Relaxed structures from a DFT study of Be on Ga's site at the As core of the 90° Shockley partial in GaAs (F-43m)

They can include metastable forms and reference structures, such as a clean host or a free molecule. Learned potentials proposed many of the starting structures, and made any amorphous part.

The defect in the dipole's cell (As288BeGa287, charge -1), relaxed in r2SCAN:
576
Lattice="19.6274 -19.6999 0.0151 21.968 19.6999 -0.0305 0 0 16.0337" pbc="T T T"
As 10.992 -10.248 0.019
As 27.194 -6.994 -0.004
Ga 29.496 -6.206 0.018
Ga 8.6 -6.114 0.016
As 8.505 -3.658 0.017
As 22.762 -3.699 -0.002
As 29.557 -3.746 0.011
Ga 3.809 -2.86 0.014
As 18.538 -0.435 -0.003
Ga 1.105 0.425 0.02
As 35.447 2.831 0.003
As 21.142 2.868 -0.005
As 14.361 2.998 -0.01
Ga 16.643 3.747 -0.001
Ga 23.471 3.707 -0.007
Ga 37.76 3.719 -0.014
As 30.604 6.109 0.03
As 16.71 6.184 0.005
As 23.582 6.163 -0.003
Ga 19.002 6.99 -0.002
Ga 25.911 6.978 0.002
Ga 32.944 6.963 -0.002
As 12.128 9.408 -0.014
As 19.021 9.438 0.003
As 25.948 9.44 -0.001
Ga 14.424 10.202 0.026
Ga 21.318 10.266 -0.006
Ga 28.275 10.264 0.01
As 21.279 12.722 -0.01
As 28.248 12.728 -0.006
Ga 16.683 13.464 -0.01
Ga 23.582 13.547 -0.012
As 23.471 16.002 -0.022
Ga 18.846 16.803 -0.021
As 3.445 -0.411 0.077
Ga 7.909 0.4 0.057
Ga 30.586 3.623 0.085
As 14.4 12.642 0.068
Ga 31.866 -3.017 0.215
Ga 13.892 0.614 0.268
As 32.426 -0.627 0.723
Ga 11.647 0.606 1.302
As 34.72 -0.615 1.742
Ga 12.188 -6.052 1.941
As 12.246 -3.569 1.851
As 28.788 -0.476 1.948
Ga 24.326 0.424 1.932
As 10.971 2.928 1.894
Ga 8.698 7.009 1.943
As 16.984 -16.811 2.01
Ga 19.291 -15.977 2.014
As 19.173 -13.528 2.009
As 26.041 -13.505 1.985
Ga 14.48 -12.74 2.013
Ga 21.481 -12.708 2.004
As 14.476 -10.259 2.007
As 21.433 -10.256 1.99
As 28.295 -10.259 1.983
Ga 30.604 -9.513 1.999
Ga 9.826 -9.386 2.027
Ga 16.817 -9.437 2.004
Ga 23.735 -9.441 2.001
As 30.6 -7.084 2.007
As 16.847 -6.968 2.016
As 23.765 -6.986 2.002
As 9.833 -6.895 2.016
Ga 19.188 -6.165 2.002
Ga 26.067 -6.181 1.999
As 5.024 -3.666 2.026
As 19.31 -3.7 2.015
As 26.163 -3.721 1.997
Ga 35.101 -3.034 2.007
Ga 21.644 -2.865 1.999
Ga 28.465 -2.935 2.012
Ga 14.693 -2.814 1.976
As 21.973 -0.413 1.983
Ga 17.506 0.403 2.028
Ga 39.271 0.437 1.971
As 4.234 2.879 1.994
As 17.719 2.863 2.003
As 24.636 2.873 1.987
Ga 34.157 3.579 2.008
Ga 20.02 3.696 2.003
Ga 27.008 3.672 1.997
Ga 6.491 3.755 1.959
Ga 13.213 3.817 1.969
As 27.089 6.142 2
As 34.105 6.078 1.994
As 13.269 6.236 2.001
As 20.128 6.153 2.003
Ga 29.438 6.948 2.04
Ga 15.572 6.981 2.01
Ga 22.434 6.988 2.002
As 15.577 9.418 2.026
As 22.471 9.447 2.001
As 29.468 9.435 2.013
Ga 17.867 10.24 2.008
Ga 24.787 10.274 2.001
As 17.829 12.688 2.007
As 24.76 12.735 1.996
Ga 20.113 13.526 1.996
Ga 27.08 13.573 2.001
As 20.002 15.98 1.983
Ga 22.282 16.822 1.98
As 21.956 19.277 1.984
Ga 32.884 -6.305 2.114
Ga 7.347 -2.789 2.063
As 15.215 -0.402 2.059
Ga 4.646 0.431 2.063
As 31.708 2.773 2.138
As 32.851 -3.873 2.238
As 7.029 -0.336 2.201
Ga 31.031 0.398 2.453
As 11.759 -0.362 3.633
Ga 11.199 -2.752 3.912
As 38.074 -0.427 3.914
Ga 27.643 0.405 3.903
Ga 35.691 0.419 3.88
Ga 9.857 3.8 3.923
As 9.842 6.232 3.941
As 20.44 -16.819 4.018
Ga 22.733 -15.988 4.021
As 15.681 -13.539 4.015
As 22.616 -13.541 4.013
Ga 18.008 -12.716 4.014
Ga 24.908 -12.722 4.007
As 10.988 -10.259 4.026
As 17.976 -10.258 4.013
As 24.859 -10.277 4.007
Ga 27.153 -9.483 3.997
Ga 13.316 -9.388 4.005
Ga 20.299 -9.447 4.011
As 20.328 -6.988 4.01
As 27.154 -7.048 4.005
As 13.33 -6.899 3.983
Ga 29.461 -6.338 4.011
Ga 22.641 -6.162 4.007
Ga 15.692 -6.115 4.02
Ga 8.678 -5.999 4.027
As 29.457 -3.921 4.001
As 36.233 -3.767 4.031
As 22.76 -3.703 4.003
As 15.784 -3.647 4.03
As 8.702 -3.491 4.031
Ga 3.784 -2.871 4.019
Ga 18.168 -2.858 4.017
Ga 25.071 -2.88 3.998
As 3.443 -0.416 4.018
As 25.346 -0.424 3.973
Ga 1.125 0.428 3.995
Ga 14.059 0.391 4.047
Ga 20.874 0.417 4.022
As 28.148 2.83 4.025
As 14.287 2.867 3.956
As 21.155 2.87 4.003
As 35.417 2.861 3.996
As 7.572 2.998 3.989
Ga 16.582 3.678 4.001
Ga 23.486 3.703 3.996
Ga 37.758 3.705 3.978
As 16.681 6.135 4.011
As 23.596 6.166 4
Ga 32.945 6.948 4.008
Ga 12.132 7.014 4.002
Ga 18.979 6.96 4.006
Ga 25.926 6.99 4.002
As 12.121 9.442 4.009
As 19.009 9.413 4.007
As 25.972 9.461 4.001
Ga 14.431 10.191 4.038
Ga 21.306 10.252 4.005
Ga 28.305 10.304 4.01
As 21.27 12.708 4
As 28.309 12.789 3.999
Ga 16.683 13.481 4.019
Ga 23.571 13.536 3.996
As 23.454 15.991 3.987
Ga 18.848 16.821 3.98
As 18.527 -0.412 4.074
Ga 30.569 3.614 4.133
As 30.598 6.101 4.073
As 14.418 12.621 4.078
Ga 31.665 -3.045 4.243
Ga 8.07 0.609 4.288
As 31.152 -0.639 4.77
Ga 10.309 0.597 5.325
As 28.849 -0.624 5.762
As 34.775 -0.478 5.928
Ga 39.249 0.425 5.929
As 10.94 2.921 5.904
As 16.961 -16.82 6.017
Ga 19.276 -15.989 6.021
As 19.163 -13.536 6.024
As 26.04 -13.503 6.027
Ga 14.516 -12.698 6.021
Ga 21.474 -12.717 6.024
As 21.425 -10.264 6.035
As 28.298 -10.261 6.006
As 14.494 -10.232 6.008
Ga 23.727 -9.452 6.014
Ga 30.599 -9.488 6.031
Ga 9.826 -9.391 6.032
Ga 16.832 -9.428 6.024
As 30.598 -7.056 6.039
As 16.86 -6.967 6.012
As 23.751 -6.999 6.016
As 9.833 -6.9 6.029
Ga 19.198 -6.164 6.022
Ga 26.053 -6.21 6.012
Ga 12.184 -6.054 6.01
As 26.124 -3.76 6.012
As 4.999 -3.696 6.015
As 19.32 -3.705 6.01
As 12.234 -3.566 6.006
Ga 28.421 -3.029 5.986
Ga 21.654 -2.871 6.012
Ga 35.074 -2.943 6.018
Ga 7.307 -2.808 6.014
As 21.989 -0.421 6.018
Ga 24.304 0.436 5.998
As 4.23 2.884 6.017
As 17.698 2.86 6.012
As 24.62 2.883 6.009
Ga 13.231 3.71 5.969
Ga 20.013 3.685 6.005
Ga 26.975 3.7 6.002
Ga 34.236 3.695 6.038
Ga 6.497 3.758 6.019
As 20.122 6.146 6.009
As 13.255 6.16 5.99
As 27.078 6.162 6.014
As 34.158 6.157 6.012
Ga 8.704 7 5.963
Ga 15.552 6.955 6.017
Ga 22.433 6.977 6.004
Ga 29.423 6.976 6.05
As 15.57 9.398 6.038
As 22.468 9.436 6.006
As 29.462 9.453 6.023
Ga 17.864 10.22 6.011
Ga 24.784 10.26 6.005
As 17.836 12.667 6.01
As 24.751 12.719 5.999
Ga 20.113 13.531 6.002
Ga 27.068 13.55 5.997
As 20.003 15.99 5.989
Ga 22.286 16.831 5.99
As 21.974 19.29 5.965
Ga 32.892 -6.293 6.093
Ga 14.649 -2.786 6.059
As 6.748 -0.399 6.094
Ga 4.468 0.422 6.056
Ga 17.331 0.411 6.074
As 32.863 -3.858 6.173
As 14.936 -0.335 6.197
As 31.908 2.827 6.152
Ga 32.548 0.444 6.46
As 10.199 -0.389 7.636
Ga 10.819 -2.776 7.913
As 25.505 -0.424 7.939
Ga 27.895 0.417 7.898
Ga 35.928 0.395 7.883
Ga 9.872 3.769 7.925
As 20.431 -16.819 8.029
Ga 22.72 -15.978 8.032
As 15.686 -13.526 8.029
As 22.613 -13.522 8.039
Ga 18.012 -12.7 8.037
Ga 24.898 -12.675 8.018
As 10.992 -10.248 8.041
As 17.979 -10.244 8.035
As 24.858 -10.234 8.031
Ga 13.334 -9.416 8.024
Ga 27.163 -9.443 8.011
As 20.323 -6.986 8.033
As 27.194 -6.993 8.019
As 13.364 -6.943 7.992
Ga 22.636 -6.165 8.028
Ga 29.496 -6.206 8.037
Ga 8.6 -6.114 8.034
Ga 15.719 -6.149 8.028
As 36.225 -3.793 8.005
As 8.505 -3.657 8.034
As 15.838 -3.69 8.014
As 22.762 -3.699 8.02
As 29.557 -3.746 8.03
Ga 3.809 -2.86 8.031
Ga 18.201 -2.885 8.027
Ga 25.078 -2.869 8.011
As 18.539 -0.435 8.02
As 38.224 -0.432 7.966
Ga 1.105 0.424 8.039
Ga 20.856 0.416 8.003
As 35.447 2.831 8.021
As 7.629 2.879 7.999
As 21.142 2.868 8.013
As 28.185 2.857 7.983
As 14.361 2.998 8.007
Ga 16.643 3.747 8.016
Ga 23.471 3.707 8.011
Ga 37.76 3.719 8.006
As 30.604 6.108 8.048
As 9.838 6.203 7.962
As 16.71 6.184 8.022
As 23.582 6.163 8.014
Ga 12.135 6.976 7.992
Ga 19.002 6.99 8.015
Ga 25.911 6.978 8.019
Ga 32.944 6.963 8.018
As 12.128 9.408 8.004
As 19.021 9.438 8.019
As 25.948 9.44 8.015
Ga 14.424 10.202 8.042
Ga 21.318 10.266 8.01
Ga 28.275 10.264 8.027
As 21.279 12.722 8.007
As 28.248 12.728 8.011
Ga 16.683 13.464 8.008
Ga 23.582 13.547 8.005
As 23.471 16.002 7.995
Ga 18.846 16.803 7.997
Ga 20.315 -9.452 8.081
As 3.445 -0.411 8.095
Ga 7.909 0.4 8.074
Ga 30.586 3.623 8.103
As 14.4 12.642 8.085
Ga 31.867 -3.017 8.232
Ga 13.892 0.614 8.286
As 32.426 -0.626 8.741
Ga 11.647 0.607 9.318
As 34.72 -0.613 9.76
As 12.246 -3.569 9.868
As 10.971 2.929 9.911
As 16.986 -16.808 10.029
Ga 19.291 -15.965 10.034
As 19.177 -13.52 10.037
As 26.04 -13.504 10.006
Ga 14.482 -12.735 10.038
Ga 21.47 -12.646 10.036
As 14.493 -10.257 10.033
As 28.298 -10.26 10.007
Ga 23.676 -9.452 10.034
Ga 30.606 -9.513 10.018
Ga 9.824 -9.387 10.047
As 30.601 -7.084 10.025
As 16.856 -6.974 10.039
As 23.759 -6.993 10.03
As 9.833 -6.895 10.033
Ga 26.056 -6.185 10.02
Ga 12.188 -6.052 9.962
As 5.024 -3.666 10.043
As 19.313 -3.717 10.04
As 26.161 -3.724 10.015
Ga 35.102 -3.033 10.025
Ga 21.641 -2.869 10.024
Ga 28.462 -2.936 10.03
Ga 14.694 -2.814 9.998
As 28.787 -0.477 9.966
As 21.973 -0.416 10.002
Ga 17.505 0.405 10.049
Ga 24.324 0.423 9.951
Ga 39.272 0.44 9.988
As 4.235 2.878 10.018
As 17.718 2.865 10.02
As 24.636 2.872 10.004
Ga 34.158 3.581 10.027
Ga 20.02 3.697 10.02
Ga 27.007 3.671 10.015
Ga 6.49 3.757 9.977
Ga 13.213 3.817 9.985
As 27.089 6.141 10.017
As 34.107 6.08 10.013
As 13.269 6.236 10.018
As 20.127 6.154 10.019
Ga 8.697 7.008 9.961
Ga 15.572 6.982 10.026
Ga 22.434 6.988 10.019
As 15.578 9.418 10.042
As 22.471 9.447 10.018
As 29.466 9.435 10.031
Ga 17.867 10.24 10.024
Ga 24.786 10.274 10.018
As 17.829 12.689 10.023
As 24.76 12.735 10.012
Ga 20.113 13.526 10.013
Ga 27.08 13.573 10.018
As 20.002 15.98 10
Ga 22.282 16.822 9.997
As 21.956 19.278 10.002
Ga 16.85 -9.448 10.08
Ga 32.885 -6.305 10.131
Ga 19.211 -6.191 10.078
Ga 7.347 -2.789 10.08
As 15.215 -0.402 10.076
Ga 4.646 0.431 10.082
Ga 29.437 6.947 10.058
As 21.363 -10.206 10.155
As 7.03 -0.336 10.219
As 31.708 2.773 10.155
As 32.851 -3.873 10.256
Ga 31.03 0.399 10.47
As 11.758 -0.362 11.649
Ga 11.198 -2.751 11.929
As 38.075 -0.425 11.931
Ga 27.639 0.402 11.92
Ga 35.694 0.424 11.897
Ga 9.857 3.8 11.94
As 20.44 -16.817 12.034
Ga 22.73 -15.976 12.038
As 15.697 -13.523 12.031
As 22.608 -13.532 12.03
Ga 18.017 -12.65 12.031
Ga 24.898 -12.715 12.023
As 10.988 -10.259 12.043
As 24.851 -10.272 12.023
As 18.125 -10.205 12.029
Ga 27.142 -9.484 12.015
Ga 13.319 -9.39 12.022
Be 20.293 -9.443 12.028
As 20.329 -7.147 12.027
As 27.152 -7.049 12.022
As 13.333 -6.899 12
Ga 29.458 -6.339 12.028
Ga 22.582 -6.193 12.023
Ga 15.698 -6.119 12.038
Ga 8.678 -5.999 12.044
As 29.456 -3.922 12.017
As 36.234 -3.766 12.048
As 22.751 -3.726 12.019
As 15.786 -3.649 12.047
As 8.701 -3.491 12.047
Ga 3.784 -2.872 12.036
Ga 18.172 -2.86 12.034
Ga 25.059 -2.891 12.015
As 3.442 -0.418 12.034
As 25.343 -0.432 11.99
Ga 1.125 0.431 12.012
Ga 20.874 0.416 12.039
As 28.147 2.827 12.042
As 14.287 2.868 11.973
As 21.155 2.87 12.02
As 35.423 2.868 12.013
As 7.573 2.998 12.006
Ga 16.581 3.68 12.018
Ga 23.485 3.703 12.012
Ga 37.765 3.72 11.995
As 16.681 6.137 12.028
As 9.843 6.231 11.958
As 23.596 6.166 12.017
Ga 32.944 6.949 12.025
Ga 12.133 7.014 12.019
Ga 18.979 6.96 12.022
Ga 25.926 6.99 12.018
As 12.124 9.442 12.026
As 19.009 9.414 12.024
As 25.97 9.46 12.018
Ga 21.306 10.252 12.022
Ga 28.303 10.304 12.027
As 21.27 12.708 12.017
As 28.308 12.788 12.016
Ga 16.684 13.482 12.035
Ga 23.571 13.536 12.013
As 23.454 15.99 12.004
Ga 18.848 16.823 11.997
As 18.527 -0.412 12.092
Ga 14.058 0.392 12.063
Ga 30.568 3.614 12.15
As 30.598 6.1 12.09
Ga 14.433 10.192 12.054
As 14.419 12.622 12.095
Ga 31.664 -3.045 12.259
Ga 8.07 0.61 12.305
As 31.151 -0.639 12.787
Ga 10.309 0.597 13.342
As 28.847 -0.625 13.779
As 21.355 -10.214 13.902
As 34.775 -0.476 13.943
Ga 39.25 0.429 13.945
As 10.941 2.921 13.921
As 16.964 -16.817 14.032
Ga 19.276 -15.977 14.035
As 19.168 -13.527 14.03
As 26.039 -13.502 14.04
Ga 14.518 -12.693 14.03
Ga 21.464 -12.655 14.024
As 28.301 -10.262 14.017
As 14.512 -10.229 14.015
Ga 23.669 -9.462 14.014
Ga 30.601 -9.487 14.046
Ga 9.824 -9.391 14.046
Ga 16.865 -9.439 13.983
As 16.87 -6.974 14.023
As 23.745 -7.005 14.022
As 9.832 -6.9 14.045
Ga 19.221 -6.19 13.98
Ga 26.043 -6.213 14.025
Ga 12.184 -6.054 14.022
As 26.122 -3.763 14.027
As 4.999 -3.696 14.032
As 19.324 -3.722 14.019
As 12.234 -3.566 14.022
Ga 28.418 -3.031 14.002
Ga 21.65 -2.875 14.02
Ga 35.075 -2.941 14.034
Ga 7.307 -2.808 14.03
As 21.989 -0.424 14.033
Ga 24.303 0.434 14.013
As 4.231 2.883 14.028
As 17.697 2.862 14.028
As 24.62 2.882 14.025
Ga 13.231 3.71 13.986
Ga 20.013 3.685 14.021
Ga 26.974 3.7 14.018
Ga 6.497 3.759 14.035
As 20.122 6.146 14.026
As 13.255 6.16 14.007
As 27.077 6.161 14.03
As 34.161 6.158 14.027
Ga 8.702 6.999 13.979
Ga 15.552 6.956 14.034
Ga 22.433 6.977 14.021
As 22.468 9.436 14.023
As 29.46 9.453 14.039
Ga 17.865 10.22 14.028
Ga 24.783 10.26 14.022
As 17.836 12.667 14.027
As 24.75 12.719 14.016
Ga 20.113 13.532 14.019
Ga 27.067 13.55 14.014
As 20.003 15.99 14.006
Ga 22.286 16.831 14.006
As 21.974 19.29 13.981
As 30.599 -7.056 14.055
Ga 32.893 -6.293 14.109
Ga 14.649 -2.786 14.071
As 6.749 -0.399 14.111
Ga 4.469 0.421 14.072
Ga 17.33 0.413 14.087
Ga 34.237 3.697 14.053
Ga 29.422 6.976 14.066
As 15.571 9.399 14.055
As 32.864 -3.858 14.189
As 14.935 -0.334 14.214
As 31.909 2.827 14.168
Ga 32.548 0.444 14.475
As 10.2 -0.389 15.653
Ga 10.819 -2.776 15.928
Ga 27.895 0.417 15.914
Ga 35.928 0.395 15.9
Ga 9.873 3.769 15.942
As 20.431 -16.818 16.041
Ga 22.72 -15.977 16.037
As 15.686 -13.526 16.041
As 22.613 -13.521 16.024
Ga 18.012 -12.7 16.036
Ga 24.897 -12.675 16.031
As 17.98 -10.244 16.03
As 24.857 -10.234 16.017
Ga 20.316 -9.453 15.98
Ga 13.334 -9.416 16.022
Ga 27.162 -9.443 16.016
As 20.323 -6.986 16.029
As 13.364 -6.943 16.005
Ga 22.636 -6.165 16.027
Ga 15.719 -6.149 16.023
As 36.225 -3.793 16.021
As 15.838 -3.69 16.027
Ga 18.201 -2.885 16.024
Ga 25.078 -2.869 16.025
As 25.505 -0.424 15.955
As 38.224 -0.432 15.981
Ga 20.856 0.416 16.015
As 7.629 2.879 16.015
As 28.185 2.857 16
As 9.838 6.203 15.977
Ga 12.135 6.976 16.009
